Relaxed point defects in Ti25Hf8Si15 (I422)

Each is one defect in a periodic cell, named by the atoms that it adds and removes. Nearby atoms may have rearranged, and its site needn't be the most stable one. Unless it was free, the lattice is the bulk crystal's, which may come from another functional.

One Ti vacancy (Hf8Si15Ti24), relaxed in r2SCAN:
47
Lattice="0 0 10.0499 6.2559 -6.2559 -5.025 6.2559 6.2559 5.025" pbc="T T T"
Ti 5.291 -2.154 -1.256
Ti 7.217 -4.079 -1.228
Si 3.153 -3.153 0
Si 6.256 0 0
Ti 5.295 -4.079 1.228
Ti 7.22 -2.154 1.256
Ti 4.124 -0.994 1.264
Hf 10.363 -0.947 1.292
Hf 2.149 0.947 1.292
Ti 8.388 0.994 1.264
Si 3.138 -3.118 2.512
Si 6.256 0 2.512
Si 9.374 3.118 2.512
Si 0 0 2.629
Hf 7.203 -4.107 3.733
Hf 5.309 4.107 3.733
Ti 5.262 -2.132 3.761
Ti 2.177 -0.961 3.797
Ti 8.41 -0.965 3.769
Ti 4.102 0.965 3.769
Ti 10.335 0.961 3.797
Ti 7.249 2.132 3.761
Si 3.103 -3.103 5.025
Si 0 0 5.025
Si 6.256 0 5.025
Si 3.103 3.103 5.025
Hf 5.309 -4.107 6.317
Ti 7.249 -2.132 6.289
Ti 4.102 -0.965 6.281
Ti 10.335 -0.961 6.253
Ti 2.177 0.961 6.253
Ti 8.41 0.965 6.281
Ti 5.262 2.132 6.289
Hf 7.203 4.107 6.317
Si 0 0 7.421
Si 9.374 -3.118 7.537
Si 6.256 0 7.537
Si 3.138 3.118 7.537
Ti 8.388 -0.994 8.786
Hf 2.149 -0.947 8.758
Hf 10.363 0.947 8.758
Ti 4.124 0.994 8.786
Ti 7.22 2.154 8.794
Ti 5.295 4.079 8.822
Si 3.153 3.153 10.05
Ti 5.291 2.154 11.306
Ti 7.217 4.079 11.278
